Relaxed structures from a DFT study of SiI3CH2CHCH2 adsorbed on Ni-terminated δ-Ni2Si(100) (axes b < a < c)

They can include metastable forms and reference structures, such as a clean host or a free molecule. Learned potentials proposed many of the starting structures, and made any amorphous part.

A slab (C3H5I3Ni48Si25), relaxed in rev-vdW-DF2 with the first 32 atoms held:
84
Lattice="10.2355 0 0 -0.551 10.2207 0 0 0 25" pbc="T T F"
Ni 0.311 1.679 6
Ni 7.85 4.234 6
Ni 5.154 6.789 6
Ni 2.457 9.344 6
Ni 4.737 0.949 6.646
Ni 2.041 3.504 6.646
Ni 9.58 6.059 6.646
Ni 6.883 8.614 6.646
Si 9.008 0.055 6.872
Si 6.311 2.61 6.872
Si 3.615 5.165 6.872
Si 0.918 7.72 6.872
Si 2.542 1.332 7.232
Si -0.155 3.887 7.232
Si 7.384 6.443 7.232
Si 4.687 8.998 7.232
Ni 8.507 2.226 7.459
Ni 5.81 4.782 7.459
Ni 3.114 7.337 7.459
Ni 0.417 9.892 7.459
Ni 6.777 0.401 8.104
Ni 4.081 2.956 8.104
Ni 1.384 5.511 8.104
Ni 8.923 8.067 8.104
Ni 0.762 2.154 8.508
Ni 8.3 4.709 8.508
Ni 5.604 7.264 8.508
Ni 2.907 9.819 8.508
Ni 9.268 0.329 9.154
Ni 6.571 2.884 9.154
Ni 3.874 5.439 9.154
Ni 1.178 7.994 9.154
Si 4.998 1.222 9.339
Si 2.309 3.774 9.319
Si 9.839 6.341 9.32
Si 7.14 8.893 9.336
Si 6.061 5.05 9.694
Si 8.728 2.476 9.798
Si 3.343 7.565 9.802
Si 0.648 10.133 9.79
Ni 2.795 1.594 9.921
Ni 0.082 4.136 9.884
Ni 7.619 6.697 9.909
Ni 4.914 9.238 9.927
Ni 7.2 0.828 10.523
Ni 4.611 3.498 10.623
Ni 1.772 5.941 10.58
Ni 9.32 8.502 10.575
Ni 0.354 1.722 11.041
Ni 2.502 9.388 11.04
Ni 7.725 4.261 11.097
Ni 5.188 6.68 11.095
Ni 2.036 3.484 11.541
Ni 9.53 6 11.534
Ni 4.716 0.941 11.567
Ni 6.822 8.565 11.559
Ni 8.479 2.186 12.216
Si 6.247 2.572 12.196
Si -0.174 3.849 12.171
Si 3.572 5.097 12.164
Si 7.345 6.405 12.209
Ni 3.083 7.31 12.216
Si 0.837 7.63 12.191
Ni 0.394 9.865 12.209
Si 8.375 10.185 12.219
Si 2.532 1.324 12.252
Si 4.657 8.977 12.261
Ni 5.802 4.777 12.823
Ni 6.728 0.372 12.87
Ni 4.042 2.921 12.934
Ni 8.883 8.009 12.944
Ni 1.337 5.449 12.96
H 8.487 4.459 14.108
C 6.535 5.257 14.708
C 5.353 4.483 14.812
H 6.422 6.34 14.836
C 7.895 4.674 15.021
H 4.419 4.992 15.062
H 5.429 3.445 15.156
I 1.205 5.135 15.476
I 8.79 8.176 15.451
H 7.805 3.709 15.55
Si 9.044 5.748 16.062
I 8.686 5.469 18.486

A slab (C3H5I3Ni48Si25), relaxed in rev-vdW-DF2 with the first 32 atoms held:
84
Lattice="10.2355 0 0 -0.551 10.2207 0 0 0 25" pbc="T T F"
Ni 0.311 1.679 6
Ni 7.85 4.234 6
Ni 5.154 6.789 6
Ni 2.457 9.344 6
Ni 4.737 0.949 6.646
Ni 2.041 3.504 6.646
Ni 9.58 6.059 6.646
Ni 6.883 8.614 6.646
Si 9.008 0.055 6.872
Si 6.311 2.61 6.872
Si 3.615 5.165 6.872
Si 0.918 7.72 6.872
Si 2.542 1.332 7.232
Si -0.155 3.887 7.232
Si 7.384 6.443 7.232
Si 4.687 8.998 7.232
Ni 8.507 2.226 7.459
Ni 5.81 4.782 7.459
Ni 3.114 7.337 7.459
Ni 0.417 9.892 7.459
Ni 6.777 0.401 8.104
Ni 4.081 2.956 8.104
Ni 1.384 5.511 8.104
Ni 8.923 8.067 8.104
Ni 0.762 2.154 8.508
Ni 8.3 4.709 8.508
Ni 5.604 7.264 8.508
Ni 2.907 9.819 8.508
Ni 9.268 0.329 9.154
Ni 6.571 2.884 9.154
Ni 3.874 5.439 9.154
Ni 1.178 7.994 9.154
Si 4.998 1.222 9.338
Si 2.307 3.772 9.314
Si 9.846 6.337 9.317
Si 7.139 8.9 9.319
Si 8.752 2.483 9.726
Si 6.046 5.017 9.794
Si 3.336 7.579 9.789
Si 0.628 10.125 9.8
Ni 2.77 1.567 9.916
Ni 0.086 4.136 9.89
Ni 7.62 6.694 9.876
Ni 4.932 9.259 9.921
Ni 4.498 3.394 10.525
Ni 7.261 0.937 10.603
Ni 1.794 5.928 10.574
Ni 9.32 8.479 10.608
Ni 5.179 6.826 11.046
Ni 2.494 9.387 11.037
Ni 0.246 1.708 11.081
Ni 7.888 4.159 11.089
Ni 2.012 3.444 11.528
Ni 9.535 6.02 11.533
Ni 6.86 8.602 11.538
Ni 4.72 0.923 11.565
Si 7.341 6.425 12.148
Si 6.265 2.532 12.232
Si -0.173 3.858 12.175
Ni 5.781 4.744 12.225
Si 3.546 5.085 12.183
Ni 3.069 7.309 12.218
Si 0.819 7.625 12.224
Si 4.662 8.971 12.247
Ni 0.393 9.857 12.214
Si 8.386 10.216 12.184
Si 2.522 1.302 12.251
Ni 8.509 2.211 12.648
Ni 6.724 0.344 12.907
Ni 4.046 2.909 12.873
Ni 1.345 5.438 12.943
Ni 8.838 7.987 13.031
H 8.176 5.34 14.275
C 9.059 7.23 14.975
C 8.325 8.414 14.991
H -0.097 7.308 15.14
H 7.239 8.396 15.121
C 8.432 5.869 15.211
H 8.822 9.36 15.218
I 8.716 2.33 15.25
I 1.66 4.967 15.418
H 7.489 5.952 15.782
Si 9.496 4.597 16.099
I 9.342 4.681 18.558

A slab (C3H5I3Ni48Si25), relaxed in rev-vdW-DF2 with the first 32 atoms held:
84
Lattice="10.2355 0 0 -0.551 10.2207 0 0 0 25" pbc="T T F"
Ni 0.311 1.679 6
Ni 7.85 4.234 6
Ni 5.154 6.789 6
Ni 2.457 9.344 6
Ni 4.737 0.949 6.646
Ni 2.041 3.504 6.646
Ni 9.58 6.059 6.646
Ni 6.883 8.614 6.646
Si 9.008 0.055 6.872
Si 6.311 2.61 6.872
Si 3.615 5.165 6.872
Si 0.918 7.72 6.872
Si 2.542 1.332 7.232
Si -0.155 3.887 7.232
Si 7.384 6.443 7.232
Si 4.687 8.998 7.232
Ni 8.507 2.226 7.459
Ni 5.81 4.782 7.459
Ni 3.114 7.337 7.459
Ni 0.417 9.892 7.459
Ni 6.777 0.401 8.104
Ni 4.081 2.956 8.104
Ni 1.384 5.511 8.104
Ni 8.923 8.067 8.104
Ni 0.762 2.154 8.508
Ni 8.3 4.709 8.508
Ni 5.604 7.264 8.508
Ni 2.907 9.819 8.508
Ni 9.268 0.329 9.154
Ni 6.571 2.884 9.154
Ni 3.874 5.439 9.154
Ni 1.178 7.994 9.154
Si 4.992 1.236 9.319
Si 2.302 3.778 9.341
Si 9.848 6.328 9.324
Si 7.151 8.891 9.308
Si 6.055 5.037 9.727
Si 8.716 2.46 9.81
Si 3.347 7.57 9.794
Si 0.642 10.134 9.79
Ni 2.786 1.595 9.924
Ni 0.074 4.123 9.918
Ni 7.626 6.688 9.888
Ni 4.923 9.251 9.864
Ni 1.799 5.948 10.528
Ni 7.17 0.819 10.601
Ni 4.568 3.491 10.609
Ni 9.335 8.482 10.57
Ni 0.338 1.717 11.045
Ni 2.488 9.38 11.045
Ni 7.779 4.256 11.083
Ni 5.186 6.711 11.088
Ni 4.72 0.935 11.538
Ni 9.544 5.998 11.54
Ni 6.834 8.569 11.517
Ni 2.022 3.474 11.566
Si 4.655 8.983 12.135
Si 2.52 1.303 12.249
Ni 8.467 2.183 12.242
Si 6.233 2.543 12.214
Si -0.184 3.849 12.25
Si 3.564 5.086 12.239
Si 7.361 6.416 12.176
Ni 3.083 7.303 12.223
Si 0.842 7.631 12.204
Ni 0.379 9.859 12.215
Si 8.361 10.184 12.2
Ni 5.809 4.769 12.649
Ni 4.026 2.893 12.912
Ni 1.346 5.456 12.873
Ni 8.866 8.014 12.93
Ni 6.725 0.322 13.036
H 4.993 7.818 14.331
H 4.982 0.172 14.931
C 5.411 9.902 14.898
C 7.079 0.51 15.047
I 6.097 4.989 15.248
C 5.308 8.416 15.209
H 8.055 0.106 15.322
H 6.94 1.573 15.252
I 9.042 7.837 15.423
H 4.483 8.278 15.938
Si 6.647 7.361 16.016
I 6.503 7.458 18.481

A slab (C3H5I3Ni48Si25), relaxed in rev-vdW-DF2 with the first 32 atoms held:
84
Lattice="10.2355 0 0 -0.551 10.2207 0 0 0 25" pbc="T T F"
Ni 0.311 1.679 6
Ni 7.85 4.234 6
Ni 5.154 6.789 6
Ni 2.457 9.344 6
Ni 4.737 0.949 6.646
Ni 2.041 3.504 6.646
Ni 9.58 6.059 6.646
Ni 6.883 8.614 6.646
Si 9.008 0.055 6.872
Si 6.311 2.61 6.872
Si 3.615 5.165 6.872
Si 0.918 7.72 6.872
Si 2.542 1.332 7.232
Si -0.155 3.887 7.232
Si 7.384 6.443 7.232
Si 4.687 8.998 7.232
Ni 8.507 2.226 7.459
Ni 5.81 4.782 7.459
Ni 3.114 7.337 7.459
Ni 0.417 9.892 7.459
Ni 6.777 0.401 8.104
Ni 4.081 2.956 8.104
Ni 1.384 5.511 8.104
Ni 8.923 8.067 8.104
Ni 0.762 2.154 8.508
Ni 8.3 4.709 8.508
Ni 5.604 7.264 8.508
Ni 2.907 9.819 8.508
Ni 9.268 0.329 9.154
Ni 6.571 2.884 9.154
Ni 3.874 5.439 9.154
Ni 1.178 7.994 9.154
Si 7.139 8.889 9.243
Si 4.998 1.23 9.346
Si 2.301 3.78 9.344
Si 9.848 6.33 9.323
Si 8.761 2.487 9.671
Si 6.042 5.001 9.808
Si 3.343 7.585 9.789
Si 0.631 10.146 9.804
Ni 2.772 1.57 9.927
Ni 0.084 4.134 9.924
Ni 7.621 6.696 9.867
Ni 4.938 9.268 9.885
Ni 1.792 5.96 10.526
Ni 7.267 0.947 10.65
Ni 4.457 3.37 10.595
Ni 9.374 8.467 10.564
Ni 2.5 9.404 11.043
Ni 7.893 4.07 11.103
Ni 5.193 6.827 11.053
Ni 0.157 1.746 11.155
Ni 6.876 8.643 11.426
Ni 9.508 6.023 11.546
Ni 4.785 0.899 11.593
Ni 2.016 3.433 11.569
Si 8.981 0.085 12.095
Si 7.335 6.365 12.135
Si 6.279 2.512 12.184
Si -0.188 3.862 12.233
Ni 5.772 4.729 12.216
Si 3.533 5.076 12.206
Ni 3.052 7.303 12.22
Si 4.657 8.95 12.179
Ni 0.408 9.869 12.227
Si 2.57 1.309 12.252
Si 0.784 7.632 12.285
Ni 1.328 5.464 12.847
Ni 8.453 2.242 12.949
Ni 8.742 8.055 12.911
Ni 4.095 2.903 13.046
Ni 6.849 0.221 13.106
I 6.906 8.367 14.645
Si 7.368 1.602 14.898
C 3.402 2.896 14.983
H 2.706 3.737 14.991
I 8.7 3.991 14.988
C 4.78 3.107 15.068
H 5.15 4.138 15.079
H 2.982 1.935 15.292
C 5.695 2.093 15.693
H 5.17 1.127 15.809
H 5.949 2.44 16.711
I 8.665 0.756 16.904
